Relaxed crystal structures

BiIr2SbS2 (P21), relaxed in r2SCAN+rVV10:
{"group": "P2_1", "cell": {"a": 6.108, "b": 6.107, "c": 6.112, "beta": 90.68}, "sites": [["Ir", "2a", 0.9778, 0.982, 0.7402], ["Ir", "2a", 0.5114, 0.0156, 0.2258], ["Bi", "2a", 0.6289, 0.6245, 0.3775], ["Sb", "2a", 0.8774, 0.3733, 0.8744], ["S", "2a", 0.3826, 0.3791, 0.1292], ["S", "2a", 0.1168, 0.6135, 0.637]]}

BiIr2AsS2 (P21), relaxed in r2SCAN+rVV10:
{"group": "P2_1", "cell": {"a": 5.984, "b": 5.984, "c": 6.015, "beta": 91.99}, "sites": [["Ir", "2a", 0.9784, 0.987, 0.755], ["Ir", "2a", 0.4997, 0.0101, 0.2228], ["Bi", "2a", 0.6296, 0.6202, 0.3776], ["As", "2a", 0.8821, 0.375, 0.8719], ["S", "2a", 0.3814, 0.3765, 0.1239], ["S", "2a", 0.1137, 0.6093, 0.6472]]}

BiOsS (P21/c), relaxed in r2SCAN+rVV10:
{"group": "P2_1/c", "cell": {"a": 6.386, "b": 6.255, "c": 6.354, "beta": 111.87}, "sites": [["Os", "4e", 0.3054, 0.0216, 0.3047], ["Bi", "4e", 0.1484, 0.6325, 0.3698], ["S", "4e", 0.3571, 0.3646, 0.1756]]}

BiIrS (Pca21), no spin, relaxed in r2SCAN+rVV10:
{"group": "Pca2_1", "cell": {"a": 6.174, "b": 6.155, "c": 6.177}, "sites": [["Ir", "4a", 0.9806, 0.2781, 0.012], ["Bi", "4a", 0.6246, 0.8663, 0.6308], ["S", "4a", 0.3806, 0.6217, 0.3853]]}
